Relaxed point defects in NbFeSi2 (Pbam)

Each is one defect in a periodic cell, named by the atoms that it adds and removes. Nearby atoms may have rearranged, and its site needn't be the most stable one. Unless it was free, the lattice is the bulk crystal's, which may come from another functional.

Sn in place of one Nb atom (Fe24Nb23Si48Sn), relaxed in r2SCAN:
96
Lattice="8.6517 0 7.536 0 -9.656 -7.536 17.3034 -19.3121 -15.072" pbc="T T T"
Si 18.699 -27.21 -19.949
Si 16.92 -25.304 -18.833
Fe 20.864 -26.593 -16.961
Nb 23.107 -28.501 -16.94
Nb 18.79 -24.611 -16.921
Nb 15.815 -23.672 -16.914
Si 24.808 -27.941 -15.072
Nb 23.08 -25.879 -15.072
Si 20.56 -25.191 -15.072
Si 17.649 -23.002 -15.072
Nb 15.854 -21.047 -15.072
Si 13.323 -20.441 -15.072
Fe 17.325 -19.292 -13.268
Fe 25.158 -26.497 -13.185
Fe 21.625 -24.139 -13.239
Fe 18.066 -21.776 -13.177
Nb 14.455 -18.845 -13.204
Fe 12.212 -16.937 -13.183
Si 20.223 -22.393 -12.464
Si 15.908 -21.051 -12.47
Si 10.054 -17.567 -12.489
Si 14.367 -16.226 -12.462
Si 22.619 -23.132 -11.3
Si 21.987 -20.48 -11.301
Si 18.295 -20.318 -11.311
Si 16.312 -18.315 -11.31
Si 12.601 -18.131 -11.287
Si 8.269 -15.648 -11.311
Si 11.99 -15.485 -11.299
Si 20.236 -22.402 -10.141
Si 18.705 -17.567 -10.119
Si 14.363 -16.238 -10.134
Fe 22.402 -21.681 -9.408
Nb 20.139 -19.779 -9.383
Fe 17.303 -19.318 -9.387
Nb 14.478 -18.852 -9.399
Fe 12.185 -16.944 -9.374
Fe 16.526 -16.86 -9.416
Nb 10.13 -14.949 -9.37
Fe 12.985 -14.481 -9.403
Nb 7.152 -14.006 -9.397
Fe 9.431 -12.115 -9.411
Si 16.247 -18.285 -7.536
Si 21.281 -18.162 -7.536
Nb 18.752 -17.573 -7.536
Nb 14.439 -16.222 -7.536
Si 16.962 -15.629 -7.536
Si 11.983 -15.389 -7.536
Si 14.023 -13.464 -7.536
Si 8.986 -13.332 -7.536
Nb 11.52 -12.715 -7.536
Nb 7.209 -11.393 -7.536
Si 4.683 -10.817 -7.536
Si 9.711 -10.678 -7.536
Fe 16.526 -16.86 -5.656
Nb 18.79 -14.954 -5.687
Fe 12.985 -14.481 -5.669
Nb 15.815 -14.016 -5.694
Fe 9.431 -12.115 -5.661
Fe 13.751 -12.025 -5.664
Nb 11.488 -10.123 -5.689
Fe 8.651 -9.662 -5.685
Nb 5.826 -9.196 -5.673
Si 11.584 -12.746 -4.931
Si 7.257 -11.405 -4.926
Si 5.711 -6.582 -4.938
Si 13.967 -13.476 -3.772
Si 17.681 -13.323 -3.76
Si 13.335 -10.824 -3.771
Si 9.643 -10.662 -3.761
Si 7.66 -8.659 -3.762
Si 3.95 -8.475 -3.785
Si 3.338 -5.829 -3.773
Si 10.047 -7.898 -2.659
Si 11.571 -12.737 -2.608
Si 15.909 -11.405 -2.61
Si 5.715 -6.57 -2.61
Fe 13.746 -12.03 -1.883
Fe 7.855 -7.185 -1.887
Fe 0.762 -2.464 -1.895
Nb 11.503 -10.138 -1.839
Fe 8.673 -9.636 -1.804
Fe 4.321 -4.827 -1.832
Si 12.744 -8.556 0
Sn 10.161 -7.952 0
Si 8.266 -5.922 0
Si 5.397 -3.794 0
Nb 2.889 -3.117 0
Si 1.08 -1.159 0
Fe 12.185 -7.288 1.838
Nb 10.13 -5.293 1.834
Nb 2.852 -0.482 1.839
Nb 7.152 -4.35 1.861
Fe 5.095 -2.374 1.883
Si 9.03 -3.667 3.76
Si 7.256 -1.739 4.934

Sn in place of one Fe atom (Fe23Nb24Si48Sn, net moment 2.7 μB), relaxed in r2SCAN:
96
Lattice="8.6517 0 7.536 0 -9.656 -7.536 17.3034 -19.3121 -15.072" pbc="T T T"
Fe 16.556 -26.532 -20.707
Si 16.954 -25.28 -18.827
Fe 20.859 -26.595 -16.959
Nb 23.102 -28.502 -16.944
Nb 18.794 -24.608 -16.924
Nb 15.823 -23.661 -16.918
Nb 23.065 -25.855 -15.078
Si 20.561 -25.18 -15.076
Si 17.657 -22.988 -15.077
Nb 15.846 -21.044 -15.07
Si 13.312 -20.463 -15.08
Fe 21.629 -24.14 -13.233
Fe 18.051 -21.748 -13.171
Nb 14.436 -18.881 -13.232
Fe 12.216 -16.938 -13.19
Sn 17.303 -19.312 -13.093
Si 20.231 -22.394 -12.47
Si 10.057 -17.565 -12.467
Si 14.375 -16.231 -12.47
Si 15.698 -21.277 -12.411
Si 22.623 -23.136 -11.302
Si 22.017 -20.478 -11.311
Si 12.59 -18.146 -11.311
Si 8.286 -15.667 -11.326
Si 11.984 -15.488 -11.302
Si 18.541 -20.588 -11.16
Si 16.065 -18.036 -11.16
Si 20.235 -22.411 -10.134
Si 18.686 -17.59 -10.144
Si 14.372 -16.213 -10.134
Fe 17.303 -19.312 -9.486
Fe 22.392 -21.682 -9.426
Nb 20.173 -19.768 -9.355
Nb 14.434 -18.856 -9.355
Fe 12.214 -16.942 -9.426
Fe 16.538 -16.815 -9.363
Nb 10.132 -14.963 -9.382
Fe 12.978 -14.484 -9.371
Nb 7.161 -14.017 -9.388
Fe 9.417 -12.153 -9.363
Si 16.269 -18.307 -7.571
Si 9.686 -10.661 -7.571
Si 21.293 -18.163 -7.533
Nb 18.76 -17.569 -7.534
Nb 14.446 -16.221 -7.533
Si 16.981 -15.608 -7.521
Si 11.919 -15.524 -7.547
Si 8.974 -13.36 -7.521
Si 14.036 -13.444 -7.547
Nb 11.509 -12.747 -7.533
Nb 7.195 -11.399 -7.534
Si 4.662 -10.805 -7.533
Fe 16.541 -16.869 -5.669
Nb 18.794 -14.946 -5.679
Fe 12.978 -14.484 -5.711
Nb 15.806 -14.049 -5.715
Fe 9.414 -12.099 -5.669
Fe 13.654 -12.057 -5.676
Nb 11.468 -10.122 -5.71
Fe 8.652 -9.656 -5.701
Nb 5.835 -9.19 -5.71
Si 11.549 -12.735 -4.93
Si 7.246 -11.403 -4.931
Si 1.605 -7.691 -4.875
Si 5.754 -6.577 -4.93
Si 13.948 -13.502 -3.782
Si 17.653 -13.344 -3.755
Si 13.302 -10.841 -3.777
Si 9.627 -10.644 -3.759
Si 7.676 -8.668 -3.759
Si 4.002 -8.471 -3.777
Si 3.355 -5.81 -3.782
Si 11.575 -12.741 -2.608
Si 15.921 -11.378 -2.608
Si 10.047 -7.917 -2.602
Si 5.728 -6.571 -2.608
Fe 13.747 -12.03 -1.887
Nb 11.504 -10.122 -1.872
Fe 7.883 -7.178 -1.918
Fe 4.326 -4.828 -1.851
Fe 0.768 -2.478 -1.918
Fe 8.652 -9.656 -1.797
Si 7.524 -8.507 -0.098
Si 1.128 -1.149 -0.098
Si 12.643 -8.505 -0.008
Nb 10.109 -7.924 0.002
Si 8.298 -5.98 -0.005
Si 5.394 -3.788 -0.004
Nb 2.89 -3.113 -0.006
Nb 10.149 -5.263 1.821
Nb 2.867 -0.431 1.84
Fe 12.301 -7.256 1.86
Nb 7.161 -4.366 1.857
Fe 5.088 -2.374 1.882
Si 9.018 -3.645 3.746
Si 7.257 -1.739 4.934

Sn in place of one Si atom (Fe24Nb24Si47Sn), relaxed in r2SCAN:
96
Lattice="8.6517 0 7.536 0 -9.656 -7.536 17.3034 -19.3121 -15.072" pbc="T T T"
Si 18.705 -27.225 -19.998
Si 16.93 -25.326 -18.839
Fe 20.858 -26.587 -16.958
Nb 23.12 -28.491 -16.928
Nb 18.79 -24.614 -16.913
Nb 15.814 -23.681 -16.908
Nb 23.081 -25.87 -15.072
Si 20.568 -25.17 -15.073
Nb 15.864 -21.052 -15.063
Si 13.348 -20.452 -15.098
Si 24.876 -27.914 -15.049
Si 17.646 -23.017 -15.04
Nb 11.542 -19.765 -13.36
Fe 25.185 -26.511 -13.189
Fe 21.631 -24.142 -13.232
Fe 18.076 -21.766 -13.181
Fe 17.301 -19.311 -13.222
Nb 14.463 -18.841 -13.212
Fe 12.211 -16.943 -13.196
Si 20.233 -22.394 -12.463
Si 15.901 -21.056 -12.463
Si 10.053 -17.554 -12.483
Si 14.378 -16.232 -12.466
Si 22.624 -23.146 -11.303
Si 22.002 -20.483 -11.303
Si 18.3 -20.306 -11.303
Si 16.307 -18.31 -11.303
Si 12.597 -18.146 -11.303
Si 8.287 -15.648 -11.303
Si 11.992 -15.489 -11.303
Si 20.233 -22.394 -10.143
Si 24.541 -21.068 -10.13
Si 18.705 -17.569 -10.144
Si 14.378 -16.232 -10.14
Fe 22.404 -21.693 -9.419
Nb 20.152 -19.779 -9.392
Fe 17.301 -19.311 -9.384
Nb 14.463 -18.841 -9.395
Fe 12.21 -16.942 -9.41
Fe 16.533 -16.855 -9.418
Nb 10.145 -14.953 -9.385
Fe 12.979 -14.486 -9.374
Nb 7.164 -14.013 -9.386
Fe 9.424 -12.11 -9.426
Si 16.224 -18.258 -7.558
Si 21.303 -18.157 -7.56
Nb 18.756 -17.571 -7.55
Si 8.994 -13.361 -7.566
Si 9.719 -10.692 -7.564
Nb 14.429 -16.214 -7.534
Si 16.961 -15.628 -7.536
Si 11.916 -15.514 -7.533
Si 14.043 -13.449 -7.532
Nb 11.531 -12.745 -7.548
Nb 7.212 -11.396 -7.543
Si 4.696 -10.796 -7.509
Fe 8.611 -9.638 -5.78
Fe 16.533 -16.845 -5.657
Nb 18.797 -14.953 -5.685
Fe 12.98 -14.48 -5.697
Nb 15.815 -14.013 -5.684
Fe 9.413 -12.157 -5.718
Fe 13.749 -12.023 -5.661
Nb 5.817 -9.179 -5.678
Fe 3.554 -7.275 -5.648
Si 11.59 -12.744 -4.943
Si 7.237 -11.412 -4.94
Si 5.725 -6.566 -4.929
Si 13.973 -13.475 -3.767
Si 17.674 -13.315 -3.767
Si 13.337 -10.83 -3.767
Sn 9.774 -10.602 -3.767
Si 7.626 -8.601 -3.766
Si 3.954 -8.488 -3.767
Si 3.337 -5.817 -3.767
Si 11.589 -12.744 -2.591
Si 15.901 -11.4 -2.607
Si 10.052 -7.898 -2.587
Si 5.725 -6.566 -2.605
Fe 13.749 -12.023 -1.874
Fe 7.881 -7.188 -1.876
Fe 8.611 -9.637 -1.755
Fe 4.328 -4.824 -1.837
Fe 0.762 -2.501 -1.816
Nb 11.543 -10.109 -1.71
Si 12.652 -8.501 0.026
Nb 10.105 -7.915 0.016
Si 8.309 -5.972 0.002
Si 5.391 -3.793 -0.002
Nb 2.879 -3.089 0.014
Si 1.067 -1.036 0.03
Nb 10.139 -5.301 1.843
Nb 7.162 -4.368 1.838
Fe 5.101 -2.381 1.885
Nb 2.848 -0.467 1.858
Si 9.004 -3.702 3.769
